Relaxed surfaces of TaCuAu2Te4 (P-42c)

Miller indices refer to the conventional cell with roughly a = 6.1 Å, c = 12.4 Å. A slab's termination, or an adsorbate's site, needn't be the most stable one. Unless it was free, the lattice is the bulk crystal's, which may come from another functional.

A (001) slab (8 Au, 4 Cu, 4 Ta and 16 Te atoms), relaxed in r2SCAN:
32
Lattice="8.6937 0 0 0 8.6937 0 0 0 27.3312" pbc="T T F"
Au 0 0 7.845
Te 6.434 4.243 8.957
Te 2.26 4.451 8.957
Te 6.383 0.105 9.082
Te 2.311 8.589 9.082
Au 2.156 2.225 10.531
Cu 6.511 2.232 10.548
Cu 2.183 6.462 10.548
Au 6.538 6.469 10.531
Ta 0 0 10.612
Ta 4.347 4.347 10.572
Te 4.434 2.111 12.089
Te 8.588 2.233 12.075
Te 0.106 6.46 12.075
Te 4.26 6.583 12.089
Au 0 0 13.654
Au 4.347 4.347 13.677
Te 2.236 0.087 15.243
Te 6.458 8.607 15.243
Te 2.114 4.241 15.256
Te 6.58 4.453 15.256
Ta 4.347 4.347 16.72
Ta 0 0 16.759
Cu 2.115 2.164 16.783
Au 6.572 2.191 16.8
Au 2.122 6.503 16.8
Cu 6.579 6.53 16.783
Te 4.242 2.036 18.25
Te 4.452 6.658 18.25
Te 0.104 2.087 18.374
Te 8.59 6.606 18.374
Au 4.347 4.347 19.486

A (001) slab (4 Au, 2 Cu, 2 Ta and 8 Te atoms), relaxed in r2SCAN with the first 8 atoms held:
16
Lattice="6.1474 0 0 0 6.1474 0 0 0 25.7422" pbc="T T F"
Te 4.647 1.642 10.488
Te 1.5 4.506 10.488
Au 0 0 12.077
Te 1.642 1.5 13.666
Te 4.506 4.647 13.666
Ta 0 0 15.184
Cu 3.074 0 15.184
Au 0 3.074 15.184
Te 1.402 1.552 7.386
Te 4.745 4.595 7.386
Au 3.074 0 8.891
Cu 0 3.074 8.929
Ta 0 0 8.979
Te 4.423 1.575 16.713
Te 1.724 4.572 16.713
Au 0 0 17.939

A (100) slab (16 Au, 8 Cu, 8 Ta and 32 Te atoms), relaxed in r2SCAN:
64
Lattice="12.2947 0 0 0 12.4312 0 0 0 27.1947" pbc="T T F"
Au 0 9.323 7.811
Cu 6.147 3.108 7.925
Te 10.847 1.645 8.846
Te 1.448 4.571 8.846
Te 4.591 7.905 8.923
Te 7.703 10.741 8.923
Te 4.589 1.538 8.962
Te 7.705 4.677 8.962
Te 10.585 7.751 9.044
Te 1.709 10.895 9.044
Au 12.248 0.01 10.503
Ta 0 3.108 10.521
Au 0.047 6.205 10.503
Au 6.074 6.267 10.519
Cu 3.116 9.289 10.503
Ta 6.147 9.323 10.523
Cu 9.179 9.358 10.503
Au 6.221 12.38 10.519
Au 9.249 3.025 10.554
Ta 6.147 3.108 10.602
Au 3.046 3.191 10.554
Ta 0 9.323 10.567
Te 1.652 7.807 12.022
Te 7.797 7.795 12.03
Te 10.643 10.84 12.022
Te 4.497 10.852 12.03
Te 1.51 1.567 12.162
Te 7.645 1.566 12.198
Te 4.65 4.649 12.198
Te 10.785 4.648 12.162
Cu 0 3.108 13.571
Cu 6.147 3.108 13.623
Au 0 9.323 13.596
Au 6.147 9.323 13.599
Te 4.638 1.567 15.033
Te 10.797 1.566 14.997
Te 1.498 4.649 14.997
Te 7.657 4.648 15.033
Te 4.495 7.807 15.173
Te 10.645 7.795 15.164
Te 7.799 10.84 15.173
Te 1.65 10.852 15.164
Au 9.193 3.025 16.641
Ta 0 3.108 16.593
Au 3.102 3.191 16.641
Ta 6.147 9.323 16.628
Au 6.194 0.01 16.691
Ta 6.147 3.108 16.674
Au 6.1 6.205 16.691
Au 0.073 6.267 16.676
Ta 0 9.323 16.672
Cu 3.032 9.289 16.692
Cu 9.263 9.358 16.692
Au 12.221 12.38 16.676
Te 1.558 1.538 18.233
Te 10.737 4.677 18.233
Te 7.857 7.751 18.151
Te 4.438 10.895 18.151
Te 7.595 1.645 18.348
Te 4.7 4.571 18.348
Te 1.556 7.905 18.271
Te 10.739 10.741 18.271
Cu 0 3.108 19.27
Au 6.147 9.323 19.384

A (201) slab (16 Au, 8 Cu, 8 Ta and 32 Te atoms), relaxed in r2SCAN with the first 31 atoms held:
64
Lattice="6.1474 0 0 0 25.6111 0 0 0 29.1225" pbc="T T F"
Te 4.647 24.597 11.788
Te 1.5 11.741 11.992
Au 0 6.838 12.255
Ta 0 19.643 12.255
Cu 3.074 19.643 12.255
Te 1.5 1.934 12.518
Te 4.647 14.69 12.721
Au 0 22.66 13.001
Te 1.642 17.809 13.347
Te 4.506 4.986 13.418
Ta 0 0.066 13.747
Au 3.074 0.066 13.747
Cu 0 12.871 13.747
Te 1.642 7.934 14.147
Te 4.506 20.757 14.076
Au 0 3.083 14.493
Te 4.647 11.053 14.772
Te 1.5 23.809 14.976
Ta 0 6.1 15.239
Cu 3.074 6.1 15.239
Au 0 18.905 15.239
Te 1.5 14.002 15.501
Te 4.647 1.146 15.705
Au 0 9.117 15.985
Te 1.642 4.265 16.33
Te 4.506 17.053 16.401
Ta 0 12.134 16.731
Au 3.074 12.134 16.731
Cu 0 24.939 16.731
Te 4.506 7.214 17.06
Te 1.642 20.002 17.131
Te 4.593 6.475 7.576
Te 1.574 9.27 8.095
Cu 6.07 14.219 8.206
Te 4.607 12.367 8.851
Cu 3.041 7.541 9.345
Ta 6.104 7.56 9.346
Te 1.553 15.51 9.513
Au 6.126 20.31 9.595
Au 0.097 10.471 10.027
Te 1.545 5.651 10.325
Te 4.433 18.46 10.412
Ta 0 13.575 10.784
Au 3.08 13.588 10.769
Cu 6.066 0.813 11.081
Te 4.456 8.723 11.196
Te 1.718 21.545 11.156
Au 0.01 16.612 11.504
Au 0.01 15.145 17.538
Te 4.627 23.083 17.706
Au 6.026 5.299 17.964
Te 1.457 10.31 17.982
Ta 6.146 18.162 18.22
Cu 3.073 18.158 18.257
Te 1.591 0.512 18.35
Te 4.699 13.151 18.684
Au 6.104 21.126 19.009
Te 1.557 16.413 19.409
Ta 0.004 24.178 19.627
Au 3.064 24.188 19.688
Au 5.969 1.276 20.147
Te 4.581 19.146 20.108
Te 1.421 22.395 20.923
Te 4.646 25.21 21.658

A (112) slab (12 Au, 6 Cu, 6 Ta and 24 Te atoms), relaxed in r2SCAN with the first 16 atoms held:
48
Lattice="8.6937 0 0 0 15.1696 0 0 0 23.8054" pbc="T T F"
Ta 4.347 0.056 11.012
Ta 0 7.64 11.012
Te 6.569 1.358 11.801
Te 6.472 8.942 11.801
Te 4.247 5.178 11.883
Te 0.1 12.763 11.883
Te 2.125 1.243 11.965
Te 0.1 5.123 11.962
Te 2.222 8.828 11.965
Te 4.247 12.707 11.962
Au 4.347 2.602 12.793
Cu 2.173 6.395 12.793
Au 6.52 6.395 12.793
Au 0 10.187 12.793
Cu 2.173 13.98 12.793
Au 6.52 13.98 12.793
Te 1.988 3.49 7.427
Te 2.359 11.075 7.427
Te 6.52 3.573 7.87
Te 6.521 11.158 7.87
Te 8.437 0 8.109
Te 4.604 7.585 8.109
Te 4.45 0.005 8.333
Te 8.59 7.59 8.333
Ta 0.033 2.46 8.811
Ta 4.313 10.045 8.811
Cu 6.424 1.24 9.246
Cu 6.617 8.825 9.246
Au 2.599 1.739 9.362
Au 8.051 5.122 9.42
Au 1.748 9.324 9.362
Au 4.989 12.707 9.42
Ta 4.328 5.176 14.583
Ta 0.019 12.761 14.583
Te 2.126 6.532 15.351
Te 2.221 14.117 15.351
Te 4.349 2.643 15.533
Te 6.584 6.345 15.517
Te 8.691 10.228 15.533
Te 6.456 13.93 15.517
Au 8.634 0.314 15.85
Cu 6.533 3.852 15.848
Au 4.407 7.899 15.85
Cu 6.508 11.437 15.848
Au 1.959 3.88 15.861
Au 2.388 11.465 15.861
Te 8.514 2.733 16.863
Te 4.526 10.318 16.863
